Relaxed structures from a DFT study of B on Si's site in HfSiO4 (I41/amd)

They can include metastable forms, forms that only their symmetry keeps from distorting, and reference structures, such as a clean host or a free molecule. Many lattices were held, and may come from another functional. Learned potentials proposed many of the starting structures, and made any amorphous part.

A supercell with the defect (1 B, 30 Hf, 120 O and 29 Si atoms, net moment 1 μB), relaxed in HSE06:
180
Lattice="9.8718 3.2906 8.9562 3.2906 -9.8718 -8.9562 -3.2906 9.8718 -8.9562" pbc="T T T"
O -0.009 0.43 -16.753
Si -0.017 1.644 -15.669
O 1.214 -1.642 -15.263
O 1.199 1.647 -14.585
Hf 3.281 1.655 -14.167
O 3.284 -0.42 -13.759
O 0 3.725 -13.099
Si 3.291 -1.642 -12.69
Hf -0.02 1.646 -12.689
O 2.09 -4.94 -12.287
O 2.069 1.674 -12.251
O 4.495 1.676 -12.249
O 2.077 -1.651 -11.607
O 4.502 -1.64 -11.606
Si 3.31 -4.943 -11.22
Si 3.281 1.678 -11.165
Hf 0.003 4.932 -11.199
O -0.001 0.43 -10.781
O 6.575 0.433 -10.776
O -0.01 2.86 -10.782
O 6.583 2.862 -10.778
O 3.31 -6.153 -10.131
O 3.312 -3.729 -10.134
O 3.285 0.438 -10.103
O 3.286 2.871 -10.039
Hf 3.29 -8.229 -9.705
Hf 3.294 -1.663 -9.717
Si -0.003 1.646 -9.703
Si 6.578 1.647 -9.699
Hf 3.292 4.982 -9.656
O 1.217 -1.648 -9.292
O 5.367 -1.646 -9.288
O -1.201 4.935 -9.299
O 1.236 4.906 -9.263
O 5.347 4.905 -9.262
O 5.371 -4.94 -8.631
O 7.79 1.644 -8.616
O 1.215 1.655 -8.62
O 5.359 1.656 -8.617
O -1.212 8.234 -8.624
Hf 3.298 -4.946 -8.221
Si 6.584 -1.648 -8.21
Hf 3.288 1.571 -8.194
Si 0.004 4.936 -8.208
Si 6.579 4.934 -8.207
O 3.284 -7.017 -7.802
O 3.294 -2.872 -7.805
O 3.293 -0.455 -7.801
O 3.292 6.092 -7.706
O 3.291 3.797 -7.6
O 6.586 -2.86 -7.127
O 6.583 -0.434 -7.129
O 0.006 3.72 -7.131
O 6.576 3.718 -7.129
O -0.012 6.157 -7.139
O 6.595 6.154 -7.139
Hf 6.58 -4.937 -6.722
Si 3.295 -1.67 -6.713
Hf -0.011 1.642 -6.717
Hf 6.589 1.64 -6.713
Hf 0.001 8.233 -6.717
B 3.291 5.106 -6.629
O 2.079 -4.935 -6.308
O 4.506 -4.938 -6.309
O 2.08 1.625 -6.323
O 4.499 1.625 -6.321
O 8.659 1.642 -6.303
O 2.075 8.241 -6.295
O 4.508 8.241 -6.297
O 2.15 5.004 -5.735
O 4.433 5.003 -5.734
O 2.079 -1.654 -5.638
O 4.511 -1.654 -5.636
O 8.674 -1.649 -5.637
O 8.636 4.936 -5.638
Hf 0.06 4.945 -5.262
Hf 6.522 4.942 -5.26
Si 3.292 -4.936 -5.227
Hf 6.594 -1.651 -5.219
Si 3.289 1.643 -5.233
Si 9.875 1.645 -5.224
Si 3.292 8.239 -5.219
O 6.579 -6.143 -4.804
O 6.584 -3.722 -4.808
O -0.002 0.432 -4.817
O 6.584 0.429 -4.812
O 0.021 2.859 -4.825
O 6.558 2.856 -4.822
O 0.008 7.02 -4.821
O 6.574 7.015 -4.821
O 3.291 0.429 -4.15
O 3.289 2.859 -4.165
O 3.294 -3.722 -4.143
O 9.872 -3.724 -4.146
O 9.876 0.43 -4.144
O 9.873 2.858 -4.142
O 3.292 7.034 -4.136
O 3.288 9.453 -4.138
Hf 3.292 4.944 -3.827
Si 6.582 -4.931 -3.719
Hf 3.296 -1.645 -3.727
Hf 9.892 -1.648 -3.737
Si 0.003 1.649 -3.738
Si 6.577 1.647 -3.733
Si 6.582 8.225 -3.735
O 1.227 4.934 -3.363
O 5.354 4.932 -3.36
O 5.375 -1.654 -3.311
O 7.803 -1.655 -3.312
O 1.216 -1.645 -3.32
O 7.781 4.933 -3.329
O 1.214 1.639 -2.655
O 5.364 1.637 -2.652
O 7.793 1.648 -2.655
O 5.371 8.231 -2.652
O 7.797 8.223 -2.655
O 5.37 -4.927 -2.635
O 7.793 -4.927 -2.634
Si 6.562 4.93 -2.259
Hf 9.871 -4.939 -2.244
Si 6.59 -1.643 -2.229
Hf 9.868 1.643 -2.24
Hf 3.29 1.654 -2.241
Hf 3.294 8.219 -2.238
O 3.301 -2.865 -1.819
O 9.871 -2.867 -1.823
O 3.297 -0.434 -1.828
O 9.874 -0.436 -1.828
O 3.289 3.716 -1.843
O 3.29 6.152 -1.839
O 6.587 -0.435 -1.15
O 6.562 3.718 -1.171
O 6.563 6.144 -1.174
O 6.583 10.302 -1.158
O 6.586 -2.858 -1.132
Si 3.29 4.933 -0.769
Si 3.298 -1.645 -0.743
Si 9.873 -1.649 -0.746
Hf 6.576 1.633 -0.742
Hf 6.584 8.222 -0.75
O 11.075 -4.937 -0.342
O 2.072 1.644 -0.334
O 4.499 1.644 -0.332
O 8.658 1.643 -0.337
O 4.508 8.226 -0.334
O 4.508 -1.652 0.343
O 8.662 -1.655 0.341
O 11.093 -1.643 0.327
O 4.499 4.932 0.326
O 8.655 4.933 0.333
Si 3.285 1.646 0.749
Si 9.872 1.643 0.744
Hf 6.571 4.929 0.734
Hf 6.584 11.515 0.746
Hf 6.584 -1.692 0.789
O 6.576 0.419 1.165
O 6.576 2.851 1.156
O 6.592 7.009 1.152
O 6.59 9.437 1.156
O 3.284 0.435 1.833
O 9.873 0.432 1.826
O 3.284 2.859 1.833
O 9.875 2.858 1.823
Hf 9.876 -1.644 2.237
Si 6.573 1.636 2.241
Si 6.601 8.222 2.238
O 5.365 4.934 2.645
O 7.792 4.931 2.649
O 5.36 1.647 3.329
O 7.791 1.647 3.321
O 7.818 8.223 3.315
Hf 9.868 1.643 3.731
Si 6.578 4.934 3.728
O 9.877 -0.43 4.143
O 6.575 3.724 4.814
Hf 6.575 1.648 5.231
O 8.657 1.646 5.636
O 8.658 4.94 6.297
Si 9.872 1.644 6.716
O 9.868 2.858 7.798
